Relaxed structures from a DFT study of interstitial N at the Σ5 (210)[001] symmetric tilt grain boundary in CsCl-type RuAl

They can include metastable forms and reference structures, such as a clean host or a free molecule. Learned potentials proposed many of the starting structures, and made any amorphous part.

A slab (Al102NRu102, net moment 0.4 μB), relaxed in r2SCAN with the first 36 atoms held:
205
Lattice="8.9491 0 0 0 13.3405 0 0 0 34.93" pbc="T T F"
Al 1.495 3.651 14.6
Al 4.478 3.651 14.6
Al 7.461 3.651 14.6
Ru 0.003 8.196 14.879
Ru 2.986 8.196 14.879
Ru 5.969 8.196 14.879
Ru 0.003 1.522 14.97
Ru 2.986 1.522 14.97
Ru 5.969 1.522 14.97
Al 1.495 12.817 15.51
Al 4.478 12.817 15.51
Al 7.461 12.817 15.51
Ru 1.495 6.225 15.707
Ru 4.478 6.225 15.707
Ru 7.461 6.225 15.707
Ru 0.003 10.901 16.637
Ru 2.986 10.901 16.637
Ru 5.969 10.901 16.637
Al 1.495 8.833 16.731
Al 4.478 8.833 16.731
Al 7.461 8.833 16.731
Al 1.495 2.046 16.805
Al 4.478 2.046 16.805
Al 7.461 2.046 16.805
Ru 0.003 4.036 16.999
Ru 2.986 4.036 16.999
Ru 5.969 4.036 16.999
Al 1.495 5.83 18.106
Al 4.478 5.83 18.106
Al 7.461 5.83 18.106
Al 1.495 12.474 18.094
Al 4.478 12.474 18.094
Al 7.461 12.474 18.094
Ru 0.003 7.904 18.471
Ru 2.986 7.904 18.471
Ru 5.969 7.904 18.471
Al 1.495 0.699 6.54
Al 4.478 0.699 6.54
Al 7.461 0.699 6.54
Al 1.495 7.336 6.501
Al 4.478 7.336 6.501
Al 7.461 7.336 6.501
Ru 0.003 5.449 7.019
Ru 2.986 5.449 7.019
Ru 5.969 5.449 7.019
Ru 0.003 12.149 7.021
Ru 2.986 12.149 7.021
Ru 5.969 12.149 7.021
Al 1.495 3.527 7.737
Al 4.478 3.527 7.737
Al 7.461 3.527 7.737
Al 1.495 10.204 7.706
Al 4.478 10.204 7.707
Al 7.461 10.204 7.706
Ru 0.003 1.567 8.327
Ru 2.986 1.567 8.327
Ru 5.969 1.567 8.327
Ru 0.003 8.225 8.272
Ru 2.986 8.225 8.272
Ru 5.969 8.225 8.272
Al 1.495 6.178 9.002
Al 4.478 6.178 9.002
Al 7.461 6.178 9.002
Al 1.495 12.86 9.025
Al 4.478 12.86 9.025
Al 7.461 12.86 9.025
Ru 0.003 4.186 9.703
Ru 2.986 4.186 9.703
Ru 5.969 4.186 9.703
Ru 0.003 10.868 9.674
Ru 2.986 10.868 9.675
Ru 5.969 10.868 9.675
Al 1.495 8.878 10.322
Al 4.478 8.878 10.322
Al 7.461 8.878 10.322
Al 1.495 2.233 10.421
Al 4.478 2.233 10.421
Al 7.461 2.233 10.421
Ru 0.004 0.225 11
Ru 2.986 0.225 11
Ru 5.97 0.225 11
Ru 0.004 6.862 10.974
Ru 2.987 6.862 10.974
Ru 5.97 6.862 10.974
Al 1.495 4.878 11.65
Al 4.478 4.878 11.65
Al 7.461 4.878 11.65
Al 1.495 11.549 11.64
Al 4.478 11.549 11.641
Al 7.461 11.549 11.64
Ru 0.004 9.561 12.336
Ru 2.987 9.561 12.336
Ru 5.97 9.561 12.336
Ru 0.004 2.963 12.469
Ru 2.987 2.964 12.469
Ru 5.97 2.964 12.469
Al 1.495 7.555 12.891
Al 4.478 7.555 12.891
Al 7.461 7.555 12.891
Al 1.495 0.892 12.957
Al 4.478 0.892 12.957
Al 7.461 0.892 12.957
Ru 0.003 12.207 13.645
Ru 2.986 12.207 13.644
Ru 5.969 12.207 13.644
Ru 0.004 5.592 13.729
Ru 2.987 5.592 13.729
Ru 5.97 5.592 13.729
Al 1.495 10.282 14.361
Al 4.478 10.282 14.361
Al 7.461 10.282 14.361
Ru 0.003 1.185 18.53
Ru 2.987 1.188 18.533
Ru 5.969 1.188 18.533
Al 1.495 3.24 19.195
Al 4.478 3.24 19.197
Al 7.46 3.24 19.195
Al 1.496 9.861 19.257
Al 4.478 9.864 19.252
Al 7.459 9.861 19.257
Ru 0.003 5.189 19.946
Ru 2.986 5.189 19.944
Ru 5.969 5.189 19.944
Ru 0.003 11.812 19.917
Ru 2.986 11.813 19.917
Ru 5.97 11.814 19.917
Al 1.495 0.504 20.574
Al 4.477 0.505 20.576
Al 7.46 0.505 20.575
Al 1.497 7.209 20.565
Al 4.478 7.209 20.562
Al 7.458 7.209 20.565
Ru 0.003 2.507 21.183
Ru 2.985 2.509 21.188
Ru 5.969 2.509 21.188
Ru 0.003 9.167 21.229
Ru 2.991 9.167 21.231
Ru 5.964 9.167 21.23
Al 1.497 4.491 21.921
Al 4.477 4.487 21.92
Al 7.458 4.49 21.921
Al 1.494 11.144 21.943
Al 4.478 11.145 21.941
Al 7.461 11.144 21.943
Ru 0.003 6.522 22.575
Ru 2.993 6.517 22.578
Ru 5.962 6.517 22.578
Ru 0.003 13.15 22.563
Ru 2.985 13.148 22.562
Ru 5.969 13.149 22.562
Al 1.503 1.828 23.177
Al 4.478 1.833 23.18
Al 7.451 1.828 23.176
Al 1.504 8.498 23.225
Al 7.45 8.498 23.225
Al 4.477 8.49 23.256
Ru 0.002 3.809 23.885
Ru 2.993 3.825 23.9
Ru 5.961 3.826 23.9
Ru 0.003 10.453 23.937
Ru 2.988 10.457 23.936
Ru 5.967 10.456 23.936
Al 1.512 5.837 24.502
Al 4.477 5.833 24.547
Al 7.442 5.837 24.501
Al 1.496 12.468 24.566
Al 4.478 12.467 24.559
Al 7.458 12.468 24.565
Ru 0.003 1.126 25.153
Ru 2.999 1.125 25.17
Ru 5.956 1.126 25.17
Ru 0.003 7.819 25.358
Ru 2.963 7.789 25.383
Ru 5.992 7.789 25.382
Al 1.518 3.061 25.832
Al 7.437 3.061 25.832
Al 4.477 3.103 25.872
Al 4.478 9.83 25.921
Al 1.512 9.873 25.911
Al 7.443 9.873 25.91
Ru 0.003 5.069 26.38
Ru 2.946 5.141 26.546
Ru 6.009 5.141 26.545
Ru 0.003 11.903 26.649
Ru 3.007 11.897 26.652
Ru 5.949 11.896 26.651
Al 1.515 0.534 27.152
Al 7.44 0.534 27.153
Al 4.479 0.586 27.195
Ru 4.478 7.068 27.322
Ru 1.301 7.098 27.416
Ru 7.651 7.098 27.416
Ru 0.003 2.462 27.805
Ru 2.957 2.535 27.881
Ru 5.998 2.536 27.88
Ru 2.95 9.074 27.873
Ru 6.006 9.073 27.873
Ru 0.003 9.238 27.895
Al 1.408 4.433 28.42
Al 4.478 4.442 28.382
Al 7.547 4.434 28.42
N 0.004 5.822 28.429
Al 4.478 10.995 28.414
Al 1.535 11.085 28.426
Al 7.42 11.086 28.426

A slab (Al102NRu102, net moment 1.7 μB), relaxed in r2SCAN with the first 36 atoms held:
205
Lattice="8.9491 0 0 0 13.3405 0 0 0 34.93" pbc="T T F"
Al 1.495 3.651 14.6
Al 4.478 3.651 14.6
Al 7.461 3.651 14.6
Ru 0.003 8.196 14.879
Ru 2.986 8.196 14.879
Ru 5.969 8.196 14.879
Ru 0.003 1.522 14.97
Ru 2.986 1.522 14.97
Ru 5.969 1.522 14.97
Al 1.495 12.817 15.51
Al 4.478 12.817 15.51
Al 7.461 12.817 15.51
Ru 1.495 6.225 15.707
Ru 4.478 6.225 15.707
Ru 7.461 6.225 15.707
Ru 0.003 10.901 16.637
Ru 2.986 10.901 16.637
Ru 5.969 10.901 16.637
Al 1.495 8.833 16.731
Al 4.478 8.833 16.731
Al 7.461 8.833 16.731
Al 1.495 2.046 16.805
Al 4.478 2.046 16.805
Al 7.461 2.046 16.805
Ru 0.003 4.036 16.999
Ru 2.986 4.036 16.999
Ru 5.969 4.036 16.999
Al 1.495 5.83 18.106
Al 4.478 5.83 18.106
Al 7.461 5.83 18.106
Al 1.495 12.474 18.094
Al 4.478 12.474 18.094
Al 7.461 12.474 18.094
Ru 0.003 7.904 18.471
Ru 2.986 7.904 18.471
Ru 5.969 7.904 18.471
N 1.494 5.739 5.744
Al 1.494 0.699 6.544
Al 4.481 0.7 6.533
Al 7.456 0.701 6.533
Al 4.548 7.358 6.527
Al 7.389 7.359 6.527
Al 1.494 7.56 6.455
Ru 0.062 5.463 6.933
Ru 2.926 5.463 6.934
Ru 5.969 5.442 7.012
Ru 5.969 12.145 7.015
Ru 2.99 12.15 7.02
Ru 8.946 12.15 7.02
Al 4.456 3.518 7.714
Al 7.482 3.518 7.714
Al 1.494 10.217 7.711
Al 4.482 10.206 7.708
Al 7.456 10.206 7.708
Al 1.494 3.454 7.801
Ru 2.999 8.206 8.237
Ru 8.938 8.206 8.238
Ru 2.994 1.536 8.338
Ru 8.944 1.536 8.339
Ru 5.968 1.573 8.321
Ru 5.969 8.236 8.325
Al 1.495 6.203 9.002
Al 4.511 6.183 9.025
Al 7.427 6.183 9.025
Al 1.495 12.845 9.029
Al 4.489 12.847 9.026
Al 7.448 12.847 9.026
Ru 0.006 4.206 9.669
Ru 2.983 4.205 9.669
Ru 5.969 4.176 9.694
Ru 0.001 10.856 9.672
Ru 2.987 10.856 9.672
Ru 5.969 10.859 9.685
Al 1.494 8.872 10.317
Al 4.466 8.877 10.341
Al 7.472 8.877 10.341
Al 1.494 2.23 10.419
Al 4.473 2.24 10.416
Al 7.465 2.239 10.416
Ru 0.001 0.222 11
Ru 2.988 0.222 11
Ru 5.969 0.229 10.997
Ru 0.004 6.86 10.968
Ru 2.986 6.86 10.968
Ru 5.969 6.859 10.995
Al 1.495 4.874 11.645
Al 4.476 4.867 11.645
Al 7.463 4.867 11.645
Al 4.477 11.549 11.642
Al 7.462 11.549 11.642
Al 1.495 11.55 11.638
Ru 0.008 9.562 12.341
Ru 2.982 9.562 12.341
Ru 5.97 9.559 12.342
Ru 0.005 2.959 12.465
Ru 2.986 2.958 12.465
Ru 5.97 2.96 12.471
Al 1.495 7.553 12.889
Al 4.471 7.555 12.896
Al 7.468 7.555 12.896
Al 1.495 0.889 12.956
Al 4.478 0.89 12.957
Al 7.461 0.89 12.957
Ru 0.004 12.205 13.646
Ru 2.986 12.205 13.646
Ru 5.969 12.207 13.645
Ru 0.004 5.59 13.729
Ru 2.986 5.59 13.729
Ru 5.97 5.59 13.73
Al 1.495 10.283 14.367
Al 4.478 10.282 14.364
Al 7.461 10.282 14.364
Ru 0.003 1.186 18.532
Ru 2.986 1.186 18.533
Ru 5.969 1.187 18.534
Al 1.495 3.24 19.197
Al 4.478 3.239 19.197
Al 7.461 3.24 19.197
Al 1.495 9.863 19.255
Al 4.479 9.863 19.253
Al 7.46 9.863 19.254
Ru 0.004 5.19 19.944
Ru 2.987 5.19 19.944
Ru 5.97 5.19 19.943
Ru 0.004 11.813 19.919
Ru 2.987 11.813 19.919
Ru 5.97 11.814 19.919
Al 1.495 0.504 20.577
Al 4.478 0.504 20.577
Al 7.461 0.504 20.577
Al 1.495 7.21 20.563
Al 4.478 7.209 20.562
Al 7.461 7.209 20.562
Ru 0.003 2.505 21.188
Ru 2.986 2.505 21.188
Ru 5.969 2.506 21.188
Ru 0.002 9.168 21.229
Ru 2.989 9.168 21.229
Ru 5.97 9.168 21.23
Al 1.495 4.488 21.914
Al 4.479 4.487 21.914
Al 7.46 4.487 21.914
Al 1.495 11.143 21.946
Al 4.479 11.144 21.946
Al 7.461 11.144 21.946
Ru 0.002 6.516 22.576
Ru 2.988 6.516 22.575
Ru 5.97 6.516 22.573
Ru 0.004 13.147 22.566
Ru 2.986 13.147 22.566
Ru 5.97 13.147 22.566
Al 1.495 1.827 23.182
Al 4.48 1.826 23.181
Al 7.46 1.826 23.181
Al 1.496 8.498 23.22
Al 4.483 8.495 23.232
Al 7.457 8.495 23.232
Ru 0.001 3.82 23.885
Ru 2.988 3.82 23.885
Ru 5.969 3.822 23.887
Ru 0.004 10.452 23.942
Ru 2.987 10.452 23.942
Ru 5.97 10.453 23.944
Al 1.496 5.826 24.502
Al 4.482 5.831 24.51
Al 7.457 5.831 24.51
Al 1.495 12.465 24.57
Al 4.479 12.463 24.568
Al 7.461 12.463 24.568
Ru 0.001 1.12 25.17
Ru 2.99 1.12 25.17
Ru 5.97 1.118 25.172
Ru 0.014 7.796 25.362
Ru 2.977 7.796 25.363
Ru 5.97 7.791 25.381
Al 1.496 3.06 25.827
Al 4.488 3.072 25.835
Al 7.452 3.071 25.834
Al 1.496 9.877 25.922
Al 4.478 9.861 25.924
Al 7.463 9.861 25.924
Ru 0.008 5.102 26.471
Ru 2.983 5.104 26.472
Ru 5.97 5.135 26.498
Ru 0.001 11.91 26.662
Ru 2.992 11.91 26.662
Ru 5.971 11.903 26.663
Al 1.496 0.567 27.178
Al 4.482 0.569 27.184
Al 7.459 0.569 27.184
Ru 1.493 7.078 27.326
Ru 4.421 7.084 27.335
Ru 7.521 7.084 27.334
Ru 0.005 2.544 27.848
Ru 2.987 2.545 27.848
Ru 5.97 2.546 27.858
Ru 0.021 9.134 27.89
Ru 2.971 9.132 27.89
Ru 5.971 9.09 27.878
Al 1.496 4.474 28.375
Al 4.473 4.477 28.381
Al 7.468 4.476 28.381
Al 4.485 11.037 28.426
Al 7.456 11.038 28.426
Al 1.497 11.071 28.432
